Relaxed structures: Fm-3m YN(100) on I-4 Cu2ZnSnS4(001)

5 cells of YN(100) on 2 of Cu2ZnSnS4(001), with [031] along [110]; the film is strained by −1.2% and −1.2% in the plane and +0.8% along its normal. The learned potential PET-MAD placed the film on the substrate, for up to three pairs of terminations. DFT then relaxed up to 6 Å on each side of the interface, with the rest of the substrate held and the rest of the film rigid, and the same atoms of each slab alone.

The interface (20 Cu, 50 N, 40 S, 10 Sn, 50 Y and 10 Zn atoms), relaxed in r2SCAN+rVV10:
180
Lattice="5.3958 5.3958 0 -5.3958 5.3958 0 0 0 64" pbc="T T F"
Sn -2.011 4.812 6.864
Cu -0.123 2.827 7.783
S 1.45 4.235 7.982
S 3.944 6.588 7.983
S -4.053 4.078 8.084
S -1.204 6.821 8.065
Zn 2.673 2.724 9.155
Zn 2.616 7.963 9.239
Cu 0.039 0.102 9.255
Cu -0.026 5.345 9.316
S 4.023 4.155 10.6
S -1.45 4.073 10.67
S 1.371 6.588 10.689
S -3.949 6.685 10.654
Sn 0.007 2.693 11.996
Cu -2.689 5.389 12.038
Cu 2.738 5.356 12.032
Sn -0.009 8.102 11.98
S -3.968 4.091 13.43
S 1.427 4.091 13.43
S -1.427 6.701 13.43
S 3.968 6.701 13.43
Zn 0 0 14.73
Cu -2.698 2.698 14.73
Cu 2.698 2.698 14.73
Zn 0 5.396 14.73
S 1.305 1.427 16.03
S -1.305 3.968 16.03
S 1.305 6.823 16.03
S -1.305 9.364 16.03
Cu 0 2.698 17.422
Sn -2.698 5.396 17.422
Sn 2.698 5.396 17.422
Cu 0 8.094 17.422
S -1.27 1.393 18.815
S 1.27 4.003 18.815
S -1.27 6.789 18.815
S 1.27 9.399 18.815
Cu 0 0 20.114
Zn -2.698 2.698 20.114
Zn 2.698 2.698 20.114
Cu 0 5.396 20.114
S -1.393 4.125 21.414
S 4.003 4.125 21.414
S -4.003 6.666 21.414
S 1.393 6.666 21.414
Sn 0 2.698 22.807
Cu -2.698 5.396 22.807
Cu 2.698 5.396 22.807
Sn 0 8.094 22.807
S -3.968 4.091 24.199
S 1.427 4.091 24.199
S -1.427 6.701 24.199
S 3.968 6.701 24.199
Zn 0 0 25.499
Cu -2.698 2.698 25.499
Cu 2.698 2.698 25.499
Zn 0 5.396 25.499
S 1.305 1.427 26.799
S -1.305 3.968 26.799
S 1.305 6.823 26.799
S -1.305 9.364 26.799
Cu -0.028 2.675 28.169
Sn -2.749 5.345 28.206
Sn 2.721 5.417 28.191
Cu 0.093 8.194 28.197
S -1.146 6.7 29.443
S 1.358 3.897 29.504
S -1.312 1.452 29.599
S 1.21 9.476 29.735
Cu -0.001 5.255 30.794
Zn -2.384 8.034 30.797
Zn 2.57 7.954 30.997
Cu 0.042 0.247 31.076
S -1.295 3.863 32.201
S 3.854 4.325 32.211
S 0.946 6.835 32.245
S -3.807 6.925 32.253
Sn 1.403 4.356 32.761
Cu -2.237 5.603 33.21
N 1.264 4.425 34.856
Y -0.982 3.306 35.037
Y -4.187 4.425 35.15
Y 3.515 5.532 35.083
Y 0.204 6.705 35.062
Y -3.048 7.628 35.116
N -1.964 5.554 35.172
N 0.146 1.187 35.268
N 2.36 7.692 35.258
N -0.864 8.738 35.298
N -0.875 3.385 37.534
N -4.123 4.445 37.543
Y -1.959 5.505 37.534
N 3.393 5.497 37.528
N 0.2 6.563 37.532
N -3.072 7.691 37.524
Y 0.187 1.213 37.559
Y 1.254 4.443 37.572
Y 2.34 7.667 37.553
Y -0.907 8.758 37.569
N 0.184 1.2 40.01
Y -0.895 3.358 40.01
Y -4.133 4.438 40.01
N 1.263 4.438 40.01
N -1.974 5.517 40.01
Y 3.422 5.517 40.01
Y 0.184 6.596 40.01
Y -3.053 7.675 40.01
N 2.342 7.675 40.01
N -0.895 8.754 40.01
Y 0.184 1.2 42.472
N -0.895 3.358 42.472
N -4.133 4.438 42.472
Y 1.263 4.438 42.472
Y -1.974 5.517 42.472
N 3.422 5.517 42.472
N 0.184 6.596 42.472
N -3.053 7.675 42.472
Y 2.342 7.675 42.472
Y -0.895 8.754 42.472
N 0.184 1.2 44.934
Y -0.895 3.358 44.934
Y -4.133 4.438 44.934
N 1.263 4.438 44.934
N -1.974 5.517 44.934
Y 3.422 5.517 44.934
Y 0.184 6.596 44.934
Y -3.053 7.675 44.934
N 2.342 7.675 44.934
N -0.895 8.754 44.934
Y 0.184 1.2 47.396
N -0.895 3.358 47.396
N -4.133 4.438 47.396
Y 1.263 4.438 47.396
Y -1.974 5.517 47.396
N 3.422 5.517 47.396
N 0.184 6.596 47.396
N -3.053 7.675 47.396
Y 2.342 7.675 47.396
Y -0.895 8.754 47.396
N 0.184 1.2 49.858
Y -0.895 3.358 49.858
Y -4.133 4.438 49.858
N 1.263 4.438 49.858
N -1.974 5.517 49.858
Y 3.422 5.517 49.858
Y 0.184 6.596 49.858
Y -3.053 7.675 49.858
N 2.342 7.675 49.858
N -0.895 8.754 49.858
Y 0.184 1.2 52.32
N -0.895 3.358 52.32
N -4.133 4.438 52.32
Y 1.263 4.438 52.32
Y -1.974 5.517 52.32
N 3.422 5.517 52.32
N 0.184 6.596 52.32
N -3.053 7.675 52.32
Y 2.342 7.675 52.32
Y -0.895 8.754 52.32
N 0.18 1.202 54.802
Y -0.893 3.359 54.786
Y -4.13 4.438 54.786
N 1.259 4.439 54.802
N -1.978 5.518 54.802
Y 3.424 5.518 54.786
Y 0.186 6.597 54.786
Y -3.051 7.676 54.786
N 2.339 7.676 54.802
N -0.899 8.756 54.802
N -0.898 3.358 57.143
N -4.135 4.438 57.143
N 3.419 5.517 57.143
N 0.181 6.596 57.143
N -3.056 7.675 57.143
Y 0.183 1.2 57.188
Y 1.263 4.437 57.188
Y -1.975 5.516 57.188
Y 2.342 7.675 57.188
Y -0.896 8.754 57.188

The strained slab of Fm-3m YN(100) alone (50 N and 50 Y atoms), relaxed in r2SCAN+rVV10:
100
Lattice="5.3958 5.3958 0 -5.3958 5.3958 0 0 0 35.84" pbc="T T F"
N 0.196 1.189 6.941
Y -0.881 3.346 6.895
Y -4.119 4.426 6.896
N 1.275 4.427 6.94
N -1.962 5.506 6.941
Y 3.437 5.506 6.896
Y 0.198 6.584 6.895
Y -3.039 7.664 6.896
N 2.355 7.664 6.941
N -0.883 8.743 6.941
Y 0.2 1.189 9.3
N -0.883 3.349 9.283
N -4.12 4.429 9.283
Y 1.279 4.426 9.298
Y -1.958 5.505 9.298
N 3.434 5.508 9.283
N 0.196 6.587 9.282
N -3.041 7.666 9.283
Y 2.358 7.663 9.299
Y -0.88 8.743 9.3
N 0.199 1.189 11.767
Y -0.88 3.347 11.767
Y -4.118 4.426 11.767
N 1.278 4.426 11.767
N -1.959 5.506 11.767
Y 3.436 5.506 11.767
Y 0.199 6.585 11.767
Y -3.038 7.664 11.767
N 2.357 7.664 11.767
N -0.88 8.743 11.767
Y 0.199 1.189 14.229
N -0.88 3.347 14.229
N -4.118 4.426 14.229
Y 1.278 4.426 14.229
Y -1.959 5.506 14.229
N 3.436 5.506 14.229
N 0.199 6.585 14.229
N -3.038 7.664 14.229
Y 2.357 7.664 14.229
Y -0.88 8.743 14.229
N 0.199 1.189 16.691
Y -0.88 3.347 16.691
Y -4.118 4.426 16.691
N 1.278 4.426 16.691
N -1.959 5.506 16.691
Y 3.436 5.506 16.691
Y 0.199 6.585 16.691
Y -3.038 7.664 16.691
N 2.357 7.664 16.691
N -0.88 8.743 16.691
Y 0.199 1.189 19.153
N -0.88 3.347 19.153
N -4.118 4.426 19.153
Y 1.278 4.426 19.153
Y -1.959 5.506 19.153
N 3.436 5.506 19.153
N 0.199 6.585 19.153
N -3.038 7.664 19.153
Y 2.357 7.664 19.153
Y -0.88 8.743 19.153
N 0.199 1.189 21.615
Y -0.88 3.347 21.615
Y -4.118 4.426 21.615
N 1.278 4.426 21.615
N -1.959 5.506 21.615
Y 3.436 5.506 21.615
Y 0.199 6.585 21.615
Y -3.038 7.664 21.615
N 2.357 7.664 21.615
N -0.88 8.743 21.615
Y 0.199 1.189 24.077
N -0.88 3.347 24.077
N -4.118 4.426 24.077
Y 1.278 4.426 24.077
Y -1.959 5.506 24.077
N 3.436 5.506 24.077
N 0.199 6.585 24.077
N -3.038 7.664 24.077
Y 2.357 7.664 24.077
Y -0.88 8.743 24.077
Y -0.878 3.348 26.543
Y -4.115 4.427 26.543
Y 3.439 5.506 26.543
Y 0.201 6.586 26.543
Y -3.036 7.665 26.543
N 0.195 1.19 26.559
N 1.274 4.428 26.559
N -1.963 5.507 26.559
N 2.354 7.665 26.559
N -0.884 8.745 26.559
Y 0.198 1.189 28.945
N -0.883 3.347 28.9
N -4.12 4.426 28.9
Y 1.278 4.426 28.945
Y -1.96 5.505 28.945
N 3.434 5.506 28.9
N 0.196 6.585 28.9
N -3.041 7.664 28.9
Y 2.357 7.664 28.945
Y -0.881 8.743 28.945

The interface (20 Cu, 50 N, 40 S, 10 Sn, 50 Y and 10 Zn atoms), relaxed in r2SCAN+rVV10:
180
Lattice="5.3958 5.3958 0 -5.3958 5.3958 0 0 0 64" pbc="T T F"
Cu 2.668 2.717 6.993
Zn 0.033 10.752 7.165
S 1.276 6.786 7.548
S -1.291 3.991 7.553
S 1.306 1.464 7.948
S -1.312 9.31 7.944
Sn -2.445 5.202 9.14
Sn 2.458 5.595 9.131
Cu -0.228 2.874 9.165
Cu 0.237 7.917 9.162
S -1.304 1.371 10.536
S 1.247 4.002 10.534
S -1.238 6.794 10.54
S 1.303 9.428 10.532
Zn -2.701 2.701 11.843
Zn 2.698 2.699 11.814
Cu 5.391 5.397 11.826
Cu 0.001 5.392 11.857
S -1.393 4.125 13.133
S 4.003 4.125 13.133
S -4.003 6.666 13.133
S 1.393 6.666 13.133
Sn 0 2.698 14.525
Cu -2.698 5.396 14.525
Cu 2.698 5.396 14.525
Sn 0 8.094 14.525
S -3.968 4.091 15.918
S 1.427 4.091 15.918
S -1.427 6.701 15.918
S 3.968 6.701 15.918
Zn 0 0 17.218
Cu -2.698 2.698 17.218
Cu 2.698 2.698 17.218
Zn 0 5.396 17.218
S 1.305 1.427 18.517
S -1.305 3.968 18.517
S 1.305 6.823 18.517
S -1.305 9.364 18.517
Cu 0 2.698 19.91
Sn -2.698 5.396 19.91
Sn 2.698 5.396 19.91
Cu 0 8.094 19.91
S -1.27 1.393 21.302
S 1.27 4.003 21.302
S -1.27 6.789 21.302
S 1.27 9.399 21.302
Cu 0 0 22.602
Zn -2.698 2.698 22.602
Zn 2.698 2.698 22.602
Cu 0 5.396 22.602
S -1.393 4.125 23.902
S 4.003 4.125 23.902
S -4.003 6.666 23.902
S 1.393 6.666 23.902
Sn 0 2.698 25.294
Cu -2.698 5.396 25.294
Cu 2.698 5.396 25.294
Sn 0 8.094 25.294
S -3.968 4.091 26.687
S 1.427 4.091 26.687
S -1.427 6.701 26.687
S 3.968 6.701 26.687
Zn -5.373 5.408 27.994
Zn -0.025 5.366 27.988
Cu -2.694 8.096 27.986
Cu 2.685 8.088 27.987
S 1.278 1.48 29.287
S -1.354 3.965 29.322
S 1.309 6.787 29.263
S -1.269 9.341 29.267
Cu -0.178 2.621 30.744
Sn 2.612 5.253 30.657
Sn -2.563 5.596 30.692
Cu 0.121 8.166 30.693
S 1.494 3.553 31.991
S -4.333 4.483 31.955
S -0.902 6.716 32.128
S 3.755 6.82 32.141
Zn 1.986 8.091 32.958
Cu 0.486 5.229 33.086
Y 1.809 2.882 34.885
Y -4.671 5.099 34.901
N 1.819 8.251 34.906
N 0.716 5.079 35.032
Y 2.969 6.08 34.976
Y -0.453 7.223 34.978
N -0.32 1.835 35.108
Y -1.421 3.982 35.064
N 3.97 3.978 35.091
N -2.549 6.117 35.119
Y -0.333 1.808 37.414
N 1.801 2.907 37.426
N -1.441 3.965 37.371
Y 3.964 3.968 37.408
N -4.661 5.03 37.407
Y 0.746 5.052 37.404
Y -2.537 6.141 37.417
N 2.876 6.138 37.386
N -0.341 7.214 37.397
Y 1.788 8.283 37.411
N -0.353 1.813 39.869
Y 1.805 2.893 39.869
Y -1.432 3.972 39.869
N 3.963 3.972 39.869
Y -4.67 5.051 39.869
N 0.726 5.051 39.869
N -2.512 6.13 39.869
Y 2.884 6.13 39.869
Y -0.353 7.209 39.869
N 1.805 8.288 39.869
Y -0.353 1.813 42.331
N 1.805 2.893 42.331
N -1.432 3.972 42.331
Y 3.963 3.972 42.331
N -4.67 5.051 42.331
Y 0.726 5.051 42.331
Y -2.512 6.13 42.331
N 2.884 6.13 42.331
N -0.353 7.209 42.331
Y 1.805 8.288 42.331
N -0.353 1.813 44.794
Y 1.805 2.893 44.794
Y -1.432 3.972 44.794
N 3.963 3.972 44.794
Y -4.67 5.051 44.794
N 0.726 5.051 44.794
N -2.512 6.13 44.794
Y 2.884 6.13 44.794
Y -0.353 7.209 44.794
N 1.805 8.288 44.794
Y -0.353 1.813 47.256
N 1.805 2.893 47.256
N -1.432 3.972 47.256
Y 3.963 3.972 47.256
N -4.67 5.051 47.256
Y 0.726 5.051 47.256
Y -2.512 6.13 47.256
N 2.884 6.13 47.256
N -0.353 7.209 47.256
Y 1.805 8.288 47.256
N -0.353 1.813 49.718
Y 1.805 2.893 49.718
Y -1.432 3.972 49.718
N 3.963 3.972 49.718
Y -4.67 5.051 49.718
N 0.726 5.051 49.718
N -2.512 6.13 49.718
Y 2.884 6.13 49.718
Y -0.353 7.209 49.718
N 1.805 8.288 49.718
Y -0.353 1.813 52.18
N 1.805 2.893 52.18
N -1.432 3.972 52.18
Y 3.963 3.972 52.18
N -4.67 5.051 52.18
Y 0.726 5.051 52.18
Y -2.512 6.13 52.18
N 2.884 6.13 52.18
N -0.353 7.209 52.18
Y 1.805 8.288 52.18
Y 1.807 2.893 54.645
Y -1.43 3.973 54.645
Y -4.668 5.052 54.645
Y 2.886 6.131 54.645
Y -0.351 7.21 54.645
N -0.357 1.815 54.662
N 3.96 3.973 54.662
N 0.722 5.052 54.662
N -2.515 6.132 54.662
N 1.801 8.29 54.662
Y -0.354 1.813 57.047
N 1.802 2.893 57.003
N -1.435 3.972 57.003
Y 3.963 3.972 57.047
N -4.673 5.051 57.003
Y 0.725 5.051 57.047
Y -2.512 6.13 57.047
N 2.881 6.13 57.003
N -0.356 7.209 57.003
Y 1.804 8.288 57.047
